Relaxed structures from a DFT study of the aqueous equilibrium [Hf(C2H5NO2)(OH)4(H2O)] + C2H5NO2 ⇌ [Hf(C2H4NO2)2(OH)2(H2O)] + 2 H2O; ligand, in any protonation state: glycinate

They can include metastable forms and fragments. Learned potentials proposed many of the starting structures.

A dissolved species (4 C, 14 H, 1 Hf, 2 N and 8 O atoms, singlet), relaxed in B3LYP-D4 in a continuum of water:
29
pbc="F F F"
Hf 1.503 -0.903 -0.725
N -1.154 1.493 -2.009
C -2.241 0.627 -1.498
C -1.784 -0.809 -1.242
O -2.632 -1.621 -0.856
O -0.549 -1.077 -1.449
H -0.827 1.182 -2.932
H -0.315 1.47 -1.338
H -3.075 0.622 -2.213
H -2.603 1.052 -0.551
N -0.754 0.828 1.899
C -0.001 0.109 2.952
C 0.601 -1.204 2.454
O 0.553 -1.429 1.195
O 1.1 -1.962 3.295
H -1.573 0.29 1.591
H -0.137 1.01 1.037
H -0.661 -0.086 3.808
H 0.82 0.758 3.29
O 3.268 -0.462 0.17
O 1.909 -2.902 -0.956
O 0.814 1.112 -0.249
O 2.104 -0.437 -2.611
H -1.477 2.462 -2.11
H -1.099 1.729 2.251
H 3.471 0.396 0.567
H 1.735 -3.545 -0.255
H 1.486 1.8 -0.138
H 1.518 -0.503 -3.377

A dissolved species (4 C, 12 H, 1 Hf, 2 N and 7 O atoms, singlet), relaxed in B3LYP-D4 in a continuum of water:
26
pbc="F F F"
Hf -1.109 -0.18 1.065
N -1.309 0.163 -1.306
C -1.352 -1.11 -2.044
C -1.855 -2.24 -1.149
O -2.222 -3.311 -1.643
O -1.829 -1.999 0.121
H -0.565 0.761 -1.67
H -2.181 0.68 -1.45
H -0.332 -1.384 -2.354
H -1.971 -1.056 -2.951
N 1.999 1.651 -0.21
C 2.86 0.618 0.413
C 2.157 -0.729 0.578
O 2.853 -1.713 0.852
O 0.884 -0.751 0.437
H 2.49 2.552 -0.248
H 1.086 1.783 0.335
H 3.768 0.489 -0.189
H 3.153 0.974 1.411
O -2.964 0.474 1.423
O -0.292 1.714 1.175
O -0.773 -1.033 2.866
H -0.012 -1.597 3.062
H -3.395 1.337 1.446
H -0.843 2.508 1.207
H 1.752 1.4 -1.176

A dissolved species (4 C, 12 H, 1 Hf, 2 N and 7 O atoms, singlet), relaxed in B3LYP-D4 in a continuum of water:
26
pbc="F F F"
Hf 0.083 0.049 -0.256
N -1.76 1.57 -0.077
C -2.737 1.15 0.937
C -2.058 0.288 1.993
O -0.902 -0.19 1.657
O -2.609 0.056 3.073
H -2.22 1.71 -0.979
H -1.358 2.476 0.177
H -3.507 0.522 0.462
H -3.248 1.997 1.418
N 1.295 -1.527 1.008
C 2.639 -1.818 0.484
C 2.692 -1.523 -1.009
O 1.718 -0.813 -1.463
O 3.637 -1.932 -1.697
H 1.34 -1.229 1.985
H 0.723 -2.377 1.008
H 2.952 -2.855 0.676
H 3.369 -1.152 0.97
O 0.026 1.192 -2.272
O 1.275 1.564 0.293
O -1.18 -1.209 -1.189
H -0.743 1.066 -2.853
H 0.205 2.146 -2.259
H 1.807 2.309 -0.008
H -1.439 -1.468 -2.081

A dissolved species (4 C, 14 H, 1 Hf, 2 N and 8 O atoms, singlet), relaxed in B3LYP-D4 in a continuum of water:
29
pbc="F F F"
Hf -0.105 0.42 0.27
N 0.914 -1.412 -3.106
C -0.404 -2.082 -3.031
C -1.406 -1.281 -2.202
O -0.983 -0.19 -1.682
O -2.552 -1.733 -2.077
H 1.251 -1.145 -2.118
H 0.867 -0.551 -3.663
H -0.266 -3.063 -2.553
H -0.799 -2.244 -4.043
N -0.77 1.696 2.177
C -0.531 1.005 3.451
C 0.588 -0.021 3.304
O 1.114 -0.516 4.312
O 0.9 -0.337 2.097
H -1.754 1.955 2.086
H -0.241 2.57 2.142
H -0.292 1.697 4.272
H -1.435 0.449 3.741
O 1.74 1.882 0.723
O -1.624 -0.774 0.934
O 1.423 -0.693 -0.609
O -0.628 2.225 -0.573
H 1.611 -2.023 -3.547
H 2.575 1.446 0.959
H 1.95 2.479 -0.013
H -2.303 -1.035 0.295
H 2.235 -0.878 -0.119
H -1.076 2.153 -1.427

A dissolved species with 12 outer waters (4 C, 36 H, 1 Hf, 2 N and 19 O atoms, singlet), relaxed in B3LYP-D4 in a continuum of water:
62
pbc="F F F"
Hf -0.351 -0.183 0.388
N -2.587 0.572 0.576
C -3.373 -0.177 1.566
C -2.439 -0.777 2.603
O -1.214 -0.911 2.215
O -2.838 -1.123 3.722
H -3.033 0.522 -0.344
H -2.565 1.566 0.846
H -3.886 -1.019 1.074
H -4.138 0.441 2.059
N 0.957 -1.975 1.177
C 2.058 -2.383 0.297
C 2.386 -1.261 -0.67
O 1.561 -0.287 -0.715
O 3.399 -1.336 -1.398
H 1.315 -1.629 2.077
H 0.349 -2.768 1.396
H 1.751 -3.249 -0.308
H 2.962 -2.672 0.852
O -0.563 1.503 -1.053
O 0.542 1.296 1.546
O -1.129 -1.467 -1.019
H -0.849 1.358 -1.994
H 0.197 2.152 -1.038
H 1.072 1.978 1.103
H -1.975 -1.253 -1.464
O 2.675 -0.066 -3.673
H 3.071 -0.51 -2.879
H 3.203 -0.363 -4.43
O -1.802 -3.79 0.309
H -2.022 -3.485 1.202
H -1.563 -2.961 -0.176
O -1.423 0.936 -3.536
H -0.839 0.149 -3.716
H -1.334 1.535 -4.293
O -3.456 -0.363 -2.217
H -4.072 -0.86 -2.774
H -2.89 0.149 -2.837
O -0.836 2.331 3.579
H -0.276 1.972 2.831
H -0.318 3.054 3.964
O -0.627 0.08 5.245
H -1.325 -0.503 4.888
H -0.751 0.916 4.739
O 1.533 3.094 -0.786
H 2.089 2.95 -1.598
H 1.344 4.044 -0.769
O 1.749 -0.18 3.621
H 0.988 -0.216 4.238
H 1.424 0.409 2.902
O 0.107 -1.262 -3.539
H -0.15 -1.396 -2.597
H 1.018 -0.894 -3.533
O 5.147 -3.469 -1.259
H 5.867 -3.181 -0.678
H 4.523 -2.706 -1.279
O 2.986 2.591 -3.026
H 2.668 3.12 -3.773
H 2.865 1.65 -3.306
O -2.762 3.291 1.834
H -2.332 3.993 1.322
H -2.091 3.024 2.506

A dissolved species with 12 outer waters (4 C, 36 H, 1 Hf, 2 N and 19 O atoms, singlet), relaxed in B3LYP-D4 in a continuum of water:
62
pbc="F F F"
Hf 0.243 -0.001 0.174
N -1.627 1.292 0.874
C -2.362 0.701 2.001
C -1.453 -0.247 2.761
O -0.358 -0.568 2.175
O -1.787 -0.698 3.871
H -2.255 1.466 0.086
H -1.25 2.207 1.137
H -3.202 0.102 1.618
H -2.776 1.455 2.686
N 1.572 -1.853 0.768
C 2.779 -1.98 -0.06
C 2.539 -1.368 -1.431
O 1.48 -0.639 -1.528
O 3.333 -1.553 -2.365
H 1.829 -1.831 1.767
H 0.977 -2.678 0.65
H 3.117 -3.021 -0.172
H 3.6 -1.413 0.407
O -0.095 1.572 -1.374
O 1.726 1.176 0.874
O -1.18 -1.298 -0.647
H -0.847 1.427 -2.022
H 0.698 1.821 -1.922
H 2.483 1.574 0.388
H -0.97 -1.776 -1.462
O -0.018 -2.654 4.683
H -0.669 -1.948 4.448
H -0.069 -2.737 5.646
O 2.575 0.14 -4.471
H 1.634 -0.128 -4.549
H 2.919 -0.476 -3.781
O -4.167 0.024 5.091
H -4.875 -0.353 4.548
H -3.337 -0.228 4.624
O -1.683 -3.331 1.153
H -1.215 -3.075 1.961
H -1.507 -2.587 0.526
O -3.586 -0.298 -1.31
H -2.743 -0.736 -1.009
H -4.148 -1.017 -1.637
O -0.053 -0.772 -3.898
H -0.776 -0.124 -3.753
H 0.437 -0.766 -3.049
O 2.286 1.007 3.5
H 2.103 1.106 2.524
H 3.134 1.452 3.646
O 3.784 2.166 -0.694
H 4.103 3.058 -0.488
H 3.236 2.27 -1.508
O -2.032 1.066 -3.103
H -2.458 1.829 -3.558
H -2.727 0.619 -2.56
O 2.07 2.251 -2.841
H 2.289 1.528 -3.491
H 2.002 3.067 -3.359
O -3.201 3.219 -4.372
H -2.714 4.044 -4.216
H -3.213 3.124 -5.337
O 2.43 -1.767 3.651
H 1.584 -2.059 4.06
H 2.394 -0.782 3.665

A dissolved species with 12 outer waters (4 C, 36 H, 1 Hf, 2 N and 19 O atoms, singlet), relaxed in B3LYP-D4 in a continuum of water:
62
pbc="F F F"
Hf -0.67 -1.204 0.799
N -1.143 -1.543 -1.516
C -1.275 -2.969 -1.852
C -1.586 -3.804 -0.614
O -1.967 -4.973 -0.723
O -1.388 -3.211 0.52
H -0.443 -1.106 -2.127
H -2.028 -1.062 -1.698
H -0.316 -3.34 -2.248
H -2.04 -3.155 -2.62
N 2.295 0.473 -1.026
C 3.218 -0.449 -0.335
C 2.554 -1.748 0.099
O 3.289 -2.666 0.515
O 1.286 -1.819 0.045
H 2.709 1.417 -1.095
H 1.39 0.591 -0.5
H 4.075 -0.67 -0.984
H 3.597 0.046 0.572
O -2.545 -0.628 1.31
O -0.125 0.722 0.282
O 0.08 -1.403 2.659
H 0.897 -1.892 2.901
H -2.646 0.245 1.746
H -0.722 1.29 -0.226
H 2.025 0.142 -1.976
O -2.392 1.88 2.583
H -1.612 1.607 3.138
H -3.051 2.229 3.201
O -4.132 -0.634 -0.854
H -3.629 -0.659 0.006
H -5.065 -0.537 -0.612
O 1.188 2.483 1.851
H 0.612 3.262 1.91
H 0.679 1.84 1.284
O -3.005 1.685 -1.899
H -3.424 0.867 -1.544
H -2.717 2.197 -1.111
O 0.233 3.767 -1.488
H -0.417 3.579 -0.779
H 1.118 3.616 -1.088
O -1.979 3.232 0.227
H -2.478 4.061 0.287
H -2.098 2.792 1.106
O -0.163 1.025 3.904
H -0.066 0.116 3.519
H 0.455 1.565 3.37
O -0.645 1.888 -3.315
H -0.237 2.556 -2.713
H -1.508 1.693 -2.877
O 2.729 3.218 -0.308
H 3.373 3.925 -0.156
H 2.323 3.022 0.571
O 2.401 -2.877 3.246
H 2.81 -2.904 2.358
H 3.04 -2.4 3.797
O 0.933 -0.281 -3.362
H 1.197 -0.495 -4.269
H 0.353 0.529 -3.425
O 1.826 -5.084 0.453
H 2.472 -5.794 0.58
H 2.355 -4.257 0.5

A dissolved species with 12 outer waters (4 C, 36 H, 1 Hf, 2 N and 19 O atoms, singlet), relaxed in B3LYP-D4 in a continuum of water:
62
pbc="F F F"
Hf 0.019 -0.675 1.402
N -0.446 -1.281 -0.859
C -0.383 -2.732 -1.079
C -0.525 -3.49 0.232
O -0.719 -4.718 0.228
O -0.402 -2.798 1.307
H 0.168 -0.801 -1.529
H -1.395 -0.947 -1.046
H 0.603 -3.001 -1.491
H -1.141 -3.09 -1.791
N 2.64 1.216 -0.668
C 3.722 0.485 0.026
C 3.282 -0.869 0.583
O 4.16 -1.679 0.899
O 2.024 -1.069 0.714
H 2.95 2.161 -0.917
H 1.77 1.303 -0.084
H 4.563 0.343 -0.665
H 4.071 1.094 0.873
O -1.918 -0.375 1.922
O 0.237 1.247 0.708
O 0.768 -0.56 3.29
H 1.675 -0.805 3.52
H -2.168 0.499 2.292
H -0.437 1.666 0.154
H 2.327 0.743 -1.552
O -2.238 2.216 2.976
H -1.413 2.152 3.532
H -2.948 2.486 3.577
O 1.314 0.126 -2.828
H 1.629 -0.093 -3.733
H 0.674 0.879 -2.917
O -2.06 3.526 0.585
H -2.667 4.28 0.628
H -2.102 3.105 1.481
O 2.258 -0.584 -5.352
H 2.954 0.012 -5.671
H 1.571 -0.539 -6.037
O 0.229 4.137 -0.899
H -0.526 3.95 -0.294
H 1.016 3.896 -0.388
O -3.502 -0.717 -0.221
H -2.998 -0.63 0.634
H -4.438 -0.749 0.026
O 1.42 3.211 2.186
H 0.969 2.535 1.618
H 0.981 4.048 1.974
O 0.11 1.926 4.293
H 0.346 1.005 4.016
H 0.637 2.485 3.677
O -2.764 1.683 -1.416
H -3.036 0.832 -1
H -2.586 2.297 -0.669
O -1.037 -6.156 -2.117
H -0.939 -5.617 -1.298
H -1.959 -6.026 -2.384
O -0.447 2.19 -2.813
H -0.104 2.88 -2.201
H -1.28 1.895 -2.372
O -0.824 -6.008 2.677
H -0.896 -6.949 2.458
H -0.785 -5.551 1.804

A dissolved species with 12 outer waters (4 C, 38 H, 1 Hf, 2 N and 20 O atoms, singlet), relaxed in B3LYP-D4 in a continuum of water:
65
pbc="F F F"
Hf -0.642 1.16 0.573
N 0.789 -0.988 -2.607
C -0.497 -1.714 -2.479
C -1.565 -0.939 -1.722
O -1.303 0.276 -1.4
O -2.616 -1.532 -1.438
H 0.99 -0.396 -1.75
H 0.804 -0.367 -3.423
H -0.309 -2.643 -1.929
H -0.87 -1.983 -3.477
N -1.505 2.137 2.595
C -0.673 1.88 3.784
C 0.319 0.755 3.519
O 1.033 0.312 4.438
O 0.384 0.334 2.314
H -2.441 1.751 2.729
H -1.625 3.141 2.456
H -0.087 2.777 4.031
H -1.275 1.628 4.669
O 0.866 2.827 1.268
O -1.994 -0.306 1.161
O 1.141 0.568 -0.387
O -1.522 2.822 -0.209
H 1.556 -1.676 -2.688
H 1.778 2.467 1.367
H 0.915 3.556 0.603
H -2.598 -0.637 0.476
H 1.97 0.796 0.08
H -2.091 2.839 -1.004
O 1.633 2.514 -2.337
H 2.535 2.387 -2.666
H 1.491 1.811 -1.656
O 2.218 -3.342 -1.669
H 3.127 -3.674 -1.701
H 2.116 -2.917 -0.776
O 0.48 4.57 -0.813
H 0.982 4.013 -1.446
H -0.354 4.051 -0.679
O 3.227 1.43 1.348
H 3.297 0.637 1.94
H 4.132 1.72 1.164
O 3.132 -0.858 2.872
H 2.419 -0.558 3.479
H 2.66 -1.361 2.171
O -2.018 -4.163 -0.401
H -1.265 -4.519 -0.929
H -2.304 -3.354 -0.871
O -0.711 -2.733 1.606
H -1.143 -1.851 1.496
H -1.167 -3.303 0.943
O 1.743 -2.043 0.669
H 0.873 -2.369 1.024
H 1.515 -1.161 0.302
O -0.751 1.898 -3.639
H 0.129 2.233 -3.358
H -0.976 1.285 -2.908
O -2.887 3.351 -2.657
H -3.671 2.843 -2.911
H -2.14 2.918 -3.135
O -2.959 -0.774 3.64
H -2.809 -1.718 3.797
H -2.608 -0.615 2.725
O 0.185 -5.219 -1.744
H -0.001 -5.392 -2.679
H 0.94 -4.581 -1.75

A dissolved species with 12 outer waters (4 C, 38 H, 1 Hf, 2 N and 20 O atoms, singlet), relaxed in B3LYP-D4 in a continuum of water:
65
pbc="F F F"
Hf -0.418 0.169 0.298
N 0.769 -2.011 -2.971
C -0.59 -2.586 -2.846
C -1.547 -1.623 -2.159
O -1.049 -0.543 -1.698
O -2.742 -1.95 -2.057
H 1.084 -1.58 -2.073
H 0.803 -1.254 -3.696
H -0.534 -3.499 -2.236
H -0.966 -2.856 -3.841
N -1.492 1.097 2.192
C -1.277 0.308 3.41
C 0.037 -0.457 3.33
O 0.502 -1.014 4.332
O 0.592 -0.496 2.163
H -2.494 1.179 1.982
H -1.155 2.051 2.336
H -1.28 0.925 4.32
H -2.077 -0.439 3.516
O 1.003 1.941 0.806
O -1.654 -1.384 0.838
O 1.353 -0.616 -0.527
O -1.333 1.84 -0.578
H 1.446 -2.734 -3.239
H 1.96 1.715 0.99
H 1.031 2.571 0.043
H -2.373 -1.63 0.239
H 2.152 -0.548 0.016
H -1.949 1.567 -1.274
O 2.16 1.206 -2.457
H 3.128 1.245 -2.421
H 1.892 0.551 -1.76
O 0.907 0.221 -4.672
H 1.437 0.675 -3.97
H 1.501 0.145 -5.434
O -4.344 1.69 1.171
H -3.86 2.513 0.958
H -4.304 1.149 0.352
O 3.847 -3.431 1.105
H 4.45 -3.389 0.347
H 2.938 -3.496 0.708
O -4.418 0.084 -1.139
H -4.579 0.617 -1.932
H -3.793 -0.621 -1.434
O -0.682 -3.586 1.997
H -0.359 -3.338 2.876
H -1.082 -2.751 1.623
O 3.591 1.406 1.214
H 4.023 1.346 0.348
H 3.608 0.482 1.584
O 0.713 3.393 -1.507
H 1.265 2.724 -1.97
H -0.141 2.921 -1.353
O 3.315 -1.008 2.35
H 2.333 -0.961 2.305
H 3.56 -1.845 1.89
O -2.502 3.855 0.67
H -2.706 4.556 0.033
H -2.037 3.138 0.144
O 1.329 -3.409 0.099
H 0.66 -3.548 0.812
H 1.266 -2.451 -0.103
O -0.228 4.129 2.321
H -1.025 4.172 1.749
H 0.34 3.468 1.882
